Tetragonal RbScHf2O6 from first principles

This crystal was derived from RbAlHf2O6 (P4/mmm; itself a randomly generated crystal) by replacing Al by Sc.

How was it computed?
VASP relaxed the cell in PBEsol, with PBE PAW potentials (O, Sc_sv, Rb_sv, Hf_pv), a 520 eV cutoff, Gaussian smearing of 0.02 eV. That geometry also served for the hybrid HSE06 (VASP). A copy was also relaxed with the machine-learned potential MACE-MPA-0.

Computing times, on virtual CPUs of a shared Intel Xeon server
Method | k-points | One run
PBEsol (VASP) | 4×4×6 | 1.8 min on 1 CPU
r2SCAN (VASP) | 4×4×6 | 3.9 min on 1 CPU
HSE06 (VASP) | 3×3×4 | 5.2 min on 8 CPUs
MACE-MPA-0 | n/a | under 1 s on 1 CPU
One run is the wall time to compute the 10-atom cell from scratch, at fixed geometry with those k-points, plus any analysis of its bands, orbitals and charges, which differs between methods.

A machine-learned potential finds that this structure, once disturbed, distorts and gains at least 109 meV per atom.

What does the calculation predict?
Band gap (eV): PBEsol gives 1.56, HSE06 gives 2.98
Formation energy (eV/atom): PBEsol gives −3.104, MACE-MPA-0 gives −3.169
Volume per atom (Å³): PBEsol gives 14.69, MACE-MPA-0 gives 15.20
Bulk modulus (GPa): PBEsol gives 150, MACE-MPA-0 gives 132
Harmonic-mean electron mass (m_e): PBEsol gives 0.732
Harmonic-mean hole mass (m_e): PBEsol gives 1.87

In PBEsol the gap is indirect; the valence edge is mainly O p; the conduction edge is mainly Sc d.

What is known of its stability?
At 0 K, PBEsol finds it unstable, with imaginary vibration at the zone centre (down to 169i cm⁻¹).

Where are the atoms?
data_RbScHf2O6
_symmetry_space_group_name_H-M 'P4/mmm'
_symmetry_Int_Tables_number 123
_cell_length_a 6.019
_cell_length_b 6.019
_cell_length_c 4.054
_cell_angle_alpha 90
_cell_angle_beta 90
_cell_angle_gamma 90
loop_
_atom_site_label
_atom_site_fract_x
_atom_site_fract_y
_atom_site_fract_z
O1 0 0.5 0.5
O2 0.235 0.235 0
Sc1 0 0 0
Rb1 0.5 0.5 0.5
Hf1 0 0.5 0

Hf has 6 O at 2.03 to 2.13 Å; Sc has 4 O at 2.00 Å.